Relaxed surfaces of TiZn13O14 (P1)

Miller indices refer to the conventional cell with roughly a = 8.6 Å, b = 8.6 Å, c = 6.2 Å, alpha = 113.4°, beta = 60.2°, gamma = 120.0°. A slab's termination, or an adsorbate's site, needn't be the most stable one. Unless it was free, the lattice is the bulk crystal's, which may come from another functional.

A (1-10) slab (28 O, 2 Ti and 26 Zn atoms), relaxed in RPBE with the first 27 atoms held:
56
Lattice="6.3789 0 0 -0.8748 8.8092 0 0 0 27.0197" pbc="T T F"
Zn 1.217 8.378 10.322
O 1.532 1.415 10.988
Zn 5.335 4.292 11.148
O 4.715 2.366 11.165
Zn 2.037 5.283 11.309
O 1.533 7.137 11.915
Zn 6.159 1.218 11.992
O 4.701 8.089 12.088
Zn 2.957 2.238 12.151
O 2.41 4.044 12.853
Zn -0.226 6.942 12.905
O 5.597 5.004 13.012
Zn 2.985 7.842 13.119
O 3.123 0.939 13.901
Zn 0.683 3.943 13.911
O 0.195 1.803 14.035
Zn 3.856 4.822 14.071
O 3.285 6.677 14.734
Ti 1.527 0.769 14.863
O 0.149 7.781 14.884
Zn 4.713 1.76 15.072
O 4.16 3.576 15.657
O 0.968 4.538 15.812
Zn 1.589 6.455 15.824
Zn 4.678 7.424 15.974
O 5.053 0.486 16.585
O 1.83 1.382 16.599
Zn 2.007 7.857 7.502
Zn 0.859 0.298 7.607
O 5.014 5.07 7.639
O 2.123 5.887 7.742
O -0.158 1.735 8.292
Ti 3.485 4.815 8.434
Zn 0.256 5.704 8.481
O 3.043 3.017 8.633
Zn 4.45 1.673 9.096
O -0.22 7.527 9.248
Zn 1.188 2.664 9.347
O 2.945 8.556 9.282
O 0.646 4.474 10.125
Zn 4.399 7.484 10.098
O 3.81 5.451 10.267
Zn 2.351 3.315 16.712
Zn 5.617 4.266 16.925
O 4.992 6.117 17.442
O 1.815 7.074 17.666
Zn 3.219 5.897 18.218
Zn 2.533 0.225 18.366
Zn 5.721 0.832 18.42
O 5.858 3.1 18.526
O 2.614 4.055 18.601
Zn 0.057 6.751 18.988
O -0.088 8.64 19.149
Zn 3.99 2.834 19.199
O 3.964 0.974 19.389
Zn 0.645 4.437 19.444

A (1-10) slab with N added as an adsorbate (1 N, 28 O, 2 Ti and 26 Zn atoms), relaxed in RPBE with the first 40 atoms held:
57
Lattice="6.3789 0 0 -0.8748 8.8092 0 0 0 27.0197" pbc="T T F"
Zn 2.007 7.857 6.252
Zn 0.859 0.298 6.357
O 5.014 5.07 6.389
O 2.123 5.887 6.492
O -0.158 1.735 7.042
Ti 3.485 4.815 7.184
Zn 0.256 5.704 7.231
O 3.043 3.017 7.383
Zn 4.45 1.673 7.846
O -0.22 7.527 7.998
O 2.945 8.556 8.032
Zn 1.188 2.664 8.097
Zn 4.399 7.484 8.848
O 0.646 4.474 8.875
O 3.81 5.451 9.017
Zn 1.217 8.378 9.072
O 1.532 1.415 9.738
O 4.715 2.366 9.915
Zn 5.335 4.292 9.898
Zn 2.037 5.283 10.059
Zn 6.159 1.218 10.742
O 1.533 7.137 10.665
O 4.701 8.089 10.838
Zn 2.957 2.238 10.901
O 2.41 4.044 11.603
Zn -0.226 6.942 11.655
O 5.597 5.004 11.762
Zn 2.985 7.842 11.869
O 3.123 0.939 12.651
Zn 0.683 3.943 12.661
O 0.195 1.803 12.785
Zn 3.856 4.822 12.821
O 3.285 6.677 13.484
Ti 1.527 0.769 13.613
O 0.149 7.781 13.634
Zn 4.713 1.76 13.822
O 4.16 3.576 14.407
O 0.968 4.538 14.562
Zn 1.589 6.455 14.574
Zn 4.678 7.424 14.724
O 5.484 0.52 15.052
O 2.054 1.434 15.19
Zn 2.385 3.388 15.384
Zn 5.549 4.434 15.698
O 1.978 7.255 16.255
O 4.951 6.228 16.406
Zn 2.608 0.338 16.959
Zn 5.802 0.866 16.965
O 2.777 3.979 17.207
O 5.967 3.199 17.255
Zn 3.093 6.045 17.376
O 0.889 0.072 17.832
Zn 0.203 6.994 17.756
Zn 4.119 2.841 17.909
O 4.103 0.977 17.96
Zn 0.903 4.193 18.183
N 1.519 5.905 18.675

A (1-10) slab with N added as an adsorbate (1 N, 28 O, 2 Ti and 26 Zn atoms), relaxed in RPBE with the first 40 atoms held:
57
Lattice="6.3789 0 0 -0.8748 8.8092 0 0 0 27.0197" pbc="T T F"
Zn 2.007 7.857 6.252
Zn 0.859 0.298 6.357
O 5.014 5.07 6.389
O 2.123 5.887 6.492
O -0.158 1.735 7.042
Ti 3.485 4.815 7.184
Zn 0.256 5.704 7.231
O 3.043 3.017 7.383
Zn 4.45 1.673 7.846
O -0.22 7.527 7.998
O 2.945 8.556 8.032
Zn 1.188 2.664 8.097
Zn 4.399 7.484 8.848
O 0.646 4.474 8.875
O 3.81 5.451 9.017
Zn 1.217 8.378 9.072
O 1.532 1.415 9.738
O 4.715 2.366 9.915
Zn 5.335 4.292 9.898
Zn 2.037 5.283 10.059
Zn 6.159 1.218 10.742
O 1.533 7.137 10.665
O 4.701 8.089 10.838
Zn 2.957 2.238 10.901
O 2.41 4.044 11.603
Zn -0.226 6.942 11.655
O 5.597 5.004 11.762
Zn 2.985 7.842 11.869
O 3.123 0.939 12.651
Zn 0.683 3.943 12.661
O 0.195 1.803 12.785
Zn 3.856 4.822 12.821
O 3.285 6.677 13.484
Ti 1.527 0.769 13.613
O 0.149 7.781 13.634
Zn 4.713 1.76 13.822
O 4.16 3.576 14.407
O 0.968 4.538 14.562
Zn 1.589 6.455 14.574
Zn 4.678 7.424 14.724
O 5.357 0.475 15.083
O 2.001 1.397 15.21
Zn 2.383 3.311 15.5
Zn 5.631 4.266 15.584
O 4.954 6.079 16.117
O 1.795 7.098 16.468
O -0.263 2.925 16.943
Zn 3.193 5.921 16.941
Zn 5.629 0.878 17.012
Zn 2.449 0.232 17.236
O 2.647 4.077 17.39
O 3.895 1.339 17.901
Zn -0.446 6.689 17.925
O -0.238 8.573 17.864
Zn 0.863 4.103 18.138
Zn 4.42 3.25 18.161
N 5.62 4.918 18.756

A (1-10) slab with N added as an adsorbate (1 N, 28 O, 2 Ti and 26 Zn atoms), relaxed in RPBE with the first 40 atoms held:
57
Lattice="6.3789 0 0 -0.8748 8.8092 0 0 0 27.0197" pbc="T T F"
Zn 0.645 4.437 6.326
O 3.964 0.974 6.381
Zn 3.99 2.834 6.57
O -0.088 8.64 6.621
Zn 0.057 6.751 6.781
O 5.858 3.1 7.244
O 2.614 4.055 7.169
Zn 5.721 0.832 7.35
Zn 2.533 0.225 7.403
Zn 3.219 5.897 7.552
O 1.815 7.074 8.103
O 4.992 6.117 8.328
Zn 5.617 4.266 8.844
Zn 2.351 3.315 9.058
O 5.053 0.486 9.185
O 1.83 1.382 9.17
Zn 4.678 7.424 9.796
Zn 1.589 6.455 9.945
O 0.968 4.538 9.957
O 4.16 3.576 10.113
Zn 4.713 1.76 10.698
Ti 1.527 0.769 10.907
O 0.149 7.781 10.886
O 3.285 6.677 11.036
O 0.195 1.803 11.735
Zn 3.856 4.822 11.698
O 3.123 0.939 11.869
Zn 0.683 3.943 11.859
Zn 2.985 7.842 12.651
O 5.597 5.004 12.758
O 2.41 4.044 12.916
Zn -0.226 6.942 12.865
Zn 2.957 2.238 13.619
O 4.701 8.089 13.682
Zn 6.159 1.218 13.778
O 1.533 7.137 13.854
Zn 2.037 5.283 14.46
O 4.715 2.366 14.604
Zn 5.335 4.292 14.622
O 1.532 1.415 14.781
O 0.665 4.408 15.484
O 3.819 5.459 15.499
Zn 1.182 8.394 15.459
Zn 4.431 7.426 15.671
Zn 1.151 2.767 16.396
O 2.969 8.572 16.51
Zn 4.428 1.734 16.614
O -0.241 7.634 16.571
O 3.013 2.997 17.159
Ti 3.478 4.796 17.339
O 6.161 1.886 17.477
O 2.132 5.825 17.995
O 4.989 5.083 18.187
Zn 0.092 6.25 18.196
Zn 2.253 7.843 18.185
Zn 0.543 0.45 18.301
N 0.606 7.936 19.175

A (1-10) slab (28 O, 2 Ti and 26 Zn atoms), relaxed in RPBE with the first 40 atoms held:
56
Lattice="6.3789 0 0 -0.8748 8.8092 0 0 0 27.0197" pbc="T T F"
Zn 2.007 7.857 6.252
Zn 0.859 0.298 6.357
O 5.014 5.07 6.389
O 2.123 5.887 6.492
O -0.158 1.735 7.042
Ti 3.485 4.815 7.184
Zn 0.256 5.704 7.231
O 3.043 3.017 7.383
Zn 4.45 1.673 7.846
O -0.22 7.527 7.998
O 2.945 8.556 8.032
Zn 1.188 2.664 8.097
Zn 4.399 7.484 8.848
O 0.646 4.474 8.875
O 3.81 5.451 9.017
Zn 1.217 8.378 9.072
O 1.532 1.415 9.738
O 4.715 2.366 9.915
Zn 5.335 4.292 9.898
Zn 2.037 5.283 10.059
Zn 6.159 1.218 10.742
O 1.533 7.137 10.665
O 4.701 8.089 10.838
Zn 2.957 2.238 10.901
O 2.41 4.044 11.603
Zn -0.226 6.942 11.655
O 5.597 5.004 11.762
Zn 2.985 7.842 11.869
O 3.123 0.939 12.651
Zn 0.683 3.943 12.661
O 0.195 1.803 12.785
Zn 3.856 4.822 12.821
O 3.285 6.677 13.484
Ti 1.527 0.769 13.613
O 0.149 7.781 13.634
Zn 4.713 1.76 13.822
O 4.16 3.576 14.407
O 0.968 4.538 14.562
Zn 1.589 6.455 14.574
Zn 4.678 7.424 14.724
O 5.423 0.503 15.082
O 2.018 1.423 15.214
Zn 2.372 3.365 15.442
Zn 5.62 4.286 15.648
O 4.996 6.127 16.199
O 1.845 7.1 16.405
Zn 5.755 0.857 17.019
Zn 3.227 5.913 16.981
Zn 2.504 0.243 17.09
O 5.904 3.097 17.231
O 2.635 4.066 17.356
Zn 0.066 6.761 17.719
O -0.101 8.657 17.846
Zn 4.037 2.854 17.896
O 4.006 0.984 17.975
Zn 0.663 4.449 18.173
